Relaxed crystal structures

Ti16GeSi31 (C2), relaxed in r2SCAN:
{"group": "C2", "cell": {"a": 9.571, "b": 16.48, "c": 9.782, "beta": 119.28}, "sites": [["Ti", "2a", 0, 0.0001, 0], ["Ti", "2a", 0, 0.499, 0], ["Ti", "2b", 0, 0, 0.5], ["Ti", "2b", 0, 0.5, 0.5], ["Ti", "4c", 0.0001, 0.1249, 0.25], ["Ti", "4c", 0, 0.6247, 0.2515], ["Ti", "4c", 0.2488, 0.2503, 0.9996], ["Ti", "4c", 0.2499, 0.3749, 0.2499], ["Ti", "4c", 0.2499, 0.375, 0.7499], ["Ti", "4c", 0.2498, 0.75, 0.5001], ["Ge", "2a", 0, 0.668, 0], ["Si", "2a", 0, 0.1689, 0], ["Si", "2a", 0, 0.331, 0], ["Si", "2a", 0, 0.8333, 0], ["Si", "2b", 0, 0.168, 0.5], ["Si", "2b", 0, 0.3313, 0.5], ["Si", "2b", 0, 0.6689, 0.5], ["Si", "2b", 0, 0.8312, 0.5], ["Si", "4c", 0.0001, 0.4561, 0.2502], ["Si", "4c", 0.0001, 0.7939, 0.7501], ["Si", "4c", 0.0001, 0.9561, 0.75], ["Si", "4c", 0.0007, 0.294, 0.2502], ["Si", "4c", 0.2451, 0.2072, 0.7464], ["Si", "4c", 0.248, 0.0799, 0.0009], ["Si", "4c", 0.2496, 0.0436, 0.2507], ["Si", "4c", 0.2499, 0.0437, 0.7502], ["Si", "4c", 0.2496, 0.0812, 0.5001], ["Si", "4c", 0.2499, 0.4187, 0.9999], ["Si", "4c", 0.2499, 0.7061, 0.7501], ["Si", "4c", 0.2497, 0.9188, 0.4999]]}

Ti16NiSi31 (C2), relaxed in r2SCAN:
{"group": "C2", "cell": {"a": 9.552, "b": 16.445, "c": 9.781, "beta": 119.19}, "sites": [["Ti", "2a", 0, 0, 0], ["Ti", "2a", 0, 0.4988, 0], ["Ti", "2b", 0, 0.4984, 0.5], ["Ti", "2b", 0, 0.999, 0.5], ["Ti", "4c", 0.0002, 0.1246, 0.2497], ["Ti", "4c", 0, 0.6236, 0.7511], ["Ti", "4c", 0.2472, 0.3741, 0.7454], ["Ti", "4c", 0.2494, 0.2489, 0.4985], ["Ti", "4c", 0.2487, 0.2493, 0.9993], ["Ti", "4c", 0.2499, 0.8743, 0.7506], ["Ni", "2a", 0, 0.8275, 0], ["Si", "2a", 0, 0.1673, 0], ["Si", "2a", 0, 0.3307, 0], ["Si", "2a", 0, 0.6777, 0], ["Si", "2b", 0, 0.1675, 0.5], ["Si", "2b", 0, 0.3288, 0.5], ["Si", "2b", 0, 0.6677, 0.5], ["Si", "2b", 0, 0.8285, 0.5], ["Si", "4c", 0.0003, 0.2935, 0.75], ["Si", "4c", 0.0022, 0.955, 0.251], ["Si", "4c", 0.0033, 0.4551, 0.753], ["Si", "4c", 0.0044, 0.7942, 0.2457], ["Si", "4c", 0.2359, 0.913, 0.9961], ["Si", "4c", 0.249, 0.4178, 0.4974], ["Si", "4c", 0.2492, 0.5809, 0.0007], ["Si", "4c", 0.2488, 0.7064, 0.2504], ["Si", "4c", 0.2488, 0.706, 0.7504], ["Si", "4c", 0.25, 0.0427, 0.2495], ["Si", "4c", 0.2499, 0.0806, 0.5005], ["Si", "4c", 0.2496, 0.5421, 0.2495]]}

Ti16Si31As (C2), relaxed in r2SCAN:
{"group": "C2", "cell": {"a": 9.569, "b": 16.476, "c": 9.776, "beta": 119.24}, "sites": [["Ti", "2a", 0, 0, 0], ["Ti", "2a", 0, 0.4998, 0], ["Ti", "2b", 0, 0.0004, 0.5], ["Ti", "2b", 0, 0.5013, 0.5], ["Ti", "4c", 0.0006, 0.1252, 0.7503], ["Ti", "4c", 0.0005, 0.6251, 0.2515], ["Ti", "4c", 0.2492, 0.7499, 0.5004], ["Ti", "4c", 0.2497, 0.3749, 0.2498], ["Ti", "4c", 0.25, 0.3749, 0.7501], ["Ti", "4c", 0.2497, 0.75, 0.0003], ["Si", "2a", 0, 0.1672, 0], ["Si", "2a", 0, 0.3312, 0], ["Si", "2a", 0, 0.6688, 0], ["Si", "2a", 0, 0.8312, 0], ["Si", "2b", 0, 0.1695, 0.5], ["Si", "2b", 0, 0.3318, 0.5], ["Si", "2b", 0, 0.835, 0.5], ["Si", "4c", 0.0003, 0.4562, 0.75], ["Si", "4c", 0, 0.7956, 0.2488], ["Si", "4c", 0.0001, 0.956, 0.7502], ["Si", "4c", 0.001, 0.2945, 0.7497], ["Si", "4c", 0.2411, 0.2077, 0.2437], ["Si", "4c", 0.2441, 0.0784, 0.5007], ["Si", "4c", 0.2483, 0.0433, 0.2493], ["Si", "4c", 0.2493, 0.4188, 0.4998], ["Si", "4c", 0.2496, 0.0436, 0.7517], ["Si", "4c", 0.2499, 0.4189, 0.9998], ["Si", "4c", 0.2496, 0.5812, 0.9991], ["Si", "4c", 0.2496, 0.7063, 0.2504], ["As", "2b", 0, 0.6698, 0.5]]}

Ti16GaSi31 (C2), relaxed in r2SCAN:
{"group": "C2", "cell": {"a": 9.575, "b": 16.488, "c": 9.786, "beta": 119.27}, "sites": [["Ti", "2a", 0, 0, 0], ["Ti", "2a", 0, 0.4969, 0], ["Ti", "2b", 0, 0.4966, 0.5], ["Ti", "2b", 0, 0.9969, 0.5], ["Ti", "4c", 0.0002, 0.1221, 0.7503], ["Ti", "4c", 0.0001, 0.622, 0.25], ["Ti", "4c", 0.246, 0.3728, 0.7452], ["Ti", "4c", 0.2477, 0.2462, 0.0006], ["Ti", "4c", 0.2496, 0.2468, 0.4997], ["Ti", "4c", 0.2499, 0.3723, 0.2495], ["Ga", "2a", 0, 0.8301, 0], ["Si", "2a", 0, 0.1665, 0], ["Si", "2a", 0, 0.3286, 0], ["Si", "2a", 0, 0.6645, 0], ["Si", "2b", 0, 0.1656, 0.5], ["Si", "2b", 0, 0.3279, 0.5], ["Si", "2b", 0, 0.6655, 0.5], ["Si", "2b", 0, 0.8284, 0.5], ["Si", "4c", 0, 0.2911, 0.2499], ["Si", "4c", 0, 0.4533, 0.2497], ["Si", "4c", 0.0001, 0.7902, 0.7474], ["Si", "4c", 0.0005, 0.9527, 0.2489], ["Si", "4c", 0.2495, 0.5409, 0.7496], ["Si", "4c", 0.2485, 0.7046, 0.2486], ["Si", "4c", 0.2488, 0.9154, 0.001], ["Si", "4c", 0.25, 0.0407, 0.7502], ["Si", "4c", 0.2497, 0.0783, 0.5003], ["Si", "4c", 0.2496, 0.5783, 0], ["Si", "4c", 0.2498, 0.7035, 0.7494], ["Si", "4c", 0.2499, 0.9157, 0.5011]]}

Ti16GaSi31 (C2), relaxed in PBEsol:
{"group": "C2", "cell": {"a": 9.537, "b": 16.386, "c": 9.758, "beta": 119.23}, "sites": [["Ti", "2a", 0, 0, 0], ["Ti", "2a", 0, 0.4971, 0], ["Ti", "2b", 0, 0.4968, 0.5], ["Ti", "2b", 0, 0.9971, 0.5], ["Ti", "4c", 0.0002, 0.1223, 0.7503], ["Ti", "4c", 0.0001, 0.6221, 0.25], ["Ti", "4c", 0.2461, 0.3729, 0.7454], ["Ti", "4c", 0.2477, 0.2464, 0.0006], ["Ti", "4c", 0.2496, 0.247, 0.4997], ["Ti", "4c", 0.2499, 0.3724, 0.2495], ["Ga", "2a", 0, 0.8304, 0], ["Si", "2a", 0, 0.166, 0], ["Si", "2a", 0, 0.3293, 0], ["Si", "2a", 0, 0.6644, 0], ["Si", "2b", 0, 0.1652, 0.5], ["Si", "2b", 0, 0.3286, 0.5], ["Si", "2b", 0, 0.665, 0.5], ["Si", "2b", 0, 0.8292, 0.5], ["Si", "4c", 0, 0.2906, 0.7501], ["Si", "4c", 0, 0.4541, 0.2497], ["Si", "4c", 0.0001, 0.7898, 0.7476], ["Si", "4c", 0.0005, 0.9535, 0.249], ["Si", "4c", 0.2487, 0.7052, 0.2488], ["Si", "4c", 0.2489, 0.9149, 0.0009], ["Si", "4c", 0.2499, 0.0402, 0.7502], ["Si", "4c", 0.2497, 0.0791, 0.5003], ["Si", "4c", 0.2495, 0.5405, 0.7496], ["Si", "4c", 0.2497, 0.579, 1], ["Si", "4c", 0.2498, 0.7042, 0.7494], ["Si", "4c", 0.2499, 0.9152, 0.501]]}

Ti16PtSi31 (C2), relaxed in r2SCAN:
{"group": "C2", "cell": {"a": 9.561, "b": 16.486, "c": 9.812, "beta": 119.15}, "sites": [["Ti", "2a", 0, 0, 0], ["Ti", "2a", 0, 0.4989, 0], ["Ti", "2b", 0, 0.5001, 0.5], ["Ti", "2b", 0, 0.9989, 0.5], ["Ti", "4c", 0.0008, 0.124, 0.7508], ["Ti", "4c", 0.0023, 0.623, 0.2578], ["Ti", "4c", 0.2486, 0.2494, 0.497], ["Ti", "4c", 0.2495, 0.3733, 0.2497], ["Ti", "4c", 0.2499, 0.7489, 0.9998], ["Ti", "4c", 0.2497, 0.8748, 0.2495], ["Pt", "2a", 0, 0.6709, 0], ["Si", "2a", 0, 0.1676, 0], ["Si", "2a", 0, 0.3317, 0], ["Si", "2a", 0, 0.8282, 0], ["Si", "2b", 0, 0.1685, 0.5], ["Si", "2b", 0, 0.3304, 0.5], ["Si", "2b", 0, 0.6704, 0.5], ["Si", "2b", 0, 0.8309, 0.5], ["Si", "4c", 0.0001, 0.4551, 0.7502], ["Si", "4c", 0.0001, 0.9559, 0.7505], ["Si", "4c", 0.0011, 0.2927, 0.7509], ["Si", "4c", 0.0028, 0.7928, 0.2518], ["Si", "4c", 0.2457, 0.5817, 0.0018], ["Si", "4c", 0.2469, 0.0802, 0.4971], ["Si", "4c", 0.249, 0.0422, 0.7485], ["Si", "4c", 0.2492, 0.9175, 0.4998], ["Si", "4c", 0.2488, 0.9178, 0.9995], ["Si", "4c", 0.2496, 0.0429, 0.2484], ["Si", "4c", 0.2495, 0.7049, 0.2538], ["Si", "4c", 0.2498, 0.7045, 0.7506]]}

Ti16CoSi31 (C2), relaxed in r2SCAN:
{"group": "C2", "cell": {"a": 9.551, "b": 16.433, "c": 9.774, "beta": 119.05}, "sites": [["Ti", "2a", 0, 0, 0], ["Ti", "2a", 0, 0.4974, 0], ["Ti", "2b", 0, 0.497, 0.5], ["Ti", "2b", 0, 0.9972, 0.5], ["Ti", "4c", 0.0001, 0.1223, 0.2496], ["Ti", "4c", 0.0004, 0.6221, 0.249], ["Ti", "4c", 0.2456, 0.3721, 0.7443], ["Ti", "4c", 0.2494, 0.2471, 0.4986], ["Ti", "4c", 0.2495, 0.2485, 0.9995], ["Ti", "4c", 0.2496, 0.8727, 0.7507], ["Co", "2a", 0, 0.8404, 0], ["Si", "2a", 0, 0.1673, 0], ["Si", "2a", 0, 0.3296, 0], ["Si", "2a", 0, 0.678, 0], ["Si", "2b", 0, 0.1657, 0.5], ["Si", "2b", 0, 0.3274, 0.5], ["Si", "2b", 0, 0.666, 0.5], ["Si", "2b", 0, 0.827, 0.5], ["Si", "4c", 0.0005, 0.2915, 0.25], ["Si", "4c", 0.0019, 0.9521, 0.2495], ["Si", "4c", 0.0025, 0.4534, 0.7523], ["Si", "4c", 0.0046, 0.792, 0.2459], ["Si", "4c", 0.2406, 0.9129, 0.9984], ["Si", "4c", 0.2483, 0.5793, 0.0004], ["Si", "4c", 0.2493, 0.4161, 0.4978], ["Si", "4c", 0.2495, 0.541, 0.2497], ["Si", "4c", 0.2486, 0.5414, 0.7497], ["Si", "4c", 0.2487, 0.7041, 0.7507], ["Si", "4c", 0.25, 0.0786, 0.5003], ["Si", "4c", 0.2495, 0.7042, 0.2502]]}

Ti16AlSi31 (C2), relaxed in r2SCAN:
{"group": "C2", "cell": {"a": 9.574, "b": 16.48, "c": 9.789, "beta": 119.25}, "sites": [["Ti", "2a", 0, 0, 0], ["Ti", "2a", 0, 0.4965, 0], ["Ti", "2b", 0, 0.4959, 0.5], ["Ti", "2b", 0, 0.9963, 0.5], ["Ti", "4c", 0.0004, 0.1215, 0.7504], ["Ti", "4c", 0.0003, 0.6213, 0.2501], ["Ti", "4c", 0.2447, 0.3726, 0.7437], ["Ti", "4c", 0.2472, 0.2454, 0.0008], ["Ti", "4c", 0.2496, 0.2461, 0.4995], ["Ti", "4c", 0.25, 0.3719, 0.2494], ["Al", "2a", 0, 0.8293, 0], ["Si", "2a", 0, 0.1662, 0], ["Si", "2a", 0, 0.3282, 0], ["Si", "2a", 0, 0.6644, 0], ["Si", "2b", 0, 0.165, 0.5], ["Si", "2b", 0, 0.327, 0.5], ["Si", "2b", 0, 0.6648, 0.5], ["Si", "2b", 0, 0.8277, 0.5], ["Si", "4c", 0.0004, 0.2906, 0.25], ["Si", "4c", 0.0005, 0.4527, 0.7507], ["Si", "4c", 0.0003, 0.7897, 0.2522], ["Si", "4c", 0.0011, 0.9516, 0.2483], ["Si", "4c", 0.2469, 0.9138, 0.0012], ["Si", "4c", 0.2476, 0.7052, 0.2479], ["Si", "4c", 0.2492, 0.5406, 0.7494], ["Si", "4c", 0.2494, 0.5776, 0.9999], ["Si", "4c", 0.2499, 0.0402, 0.7503], ["Si", "4c", 0.2496, 0.0776, 0.5004], ["Si", "4c", 0.2499, 0.4151, 0.4983], ["Si", "4c", 0.2495, 0.703, 0.7492]]}

Ti16Si31P (C2), relaxed in r2SCAN:
{"group": "C2", "cell": {"a": 9.55, "b": 16.443, "c": 9.758, "beta": 119.24}, "sites": [["Ti", "2a", 0, 0, 0], ["Ti", "2a", 0, 0.4996, 0], ["Ti", "2b", 0, 0.0001, 0.5], ["Ti", "2b", 0, 0.5031, 0.5], ["Ti", "4c", 0.0007, 0.1253, 0.7505], ["Ti", "4c", 0.0009, 0.6258, 0.2555], ["Ti", "4c", 0.2468, 0.749, 0.4997], ["Ti", "4c", 0.2498, 0.3747, 0.25], ["Ti", "4c", 0.25, 0.3749, 0.7502], ["Ti", "4c", 0.2499, 0.7498, 0.0002], ["Si", "2a", 0, 0.1682, 0], ["Si", "2a", 0, 0.331, 0], ["Si", "2a", 0, 0.6683, 0], ["Si", "2a", 0, 0.831, 0], ["Si", "2b", 0, 0.1693, 0.5], ["Si", "2b", 0, 0.3321, 0.5], ["Si", "2b", 0, 0.8325, 0.5], ["Si", "4c", 0, 0.2942, 0.2508], ["Si", "4c", 0.0002, 0.4564, 0.7495], ["Si", "4c", 0.0002, 0.7958, 0.7515], ["Si", "4c", 0.0004, 0.956, 0.7503], ["Si", "4c", 0.2446, 0.0789, 0.4996], ["Si", "4c", 0.2468, 0.2062, 0.2479], ["Si", "4c", 0.2479, 0.0432, 0.249], ["Si", "4c", 0.2494, 0.4187, 0.5], ["Si", "4c", 0.2494, 0.4188, 0.9996], ["Si", "4c", 0.2488, 0.5811, 0.9986], ["Si", "4c", 0.25, 0.0436, 0.7512], ["Si", "4c", 0.2496, 0.7064, 0.2504], ["P", "2b", 0, 0.6708, 0.5]]}
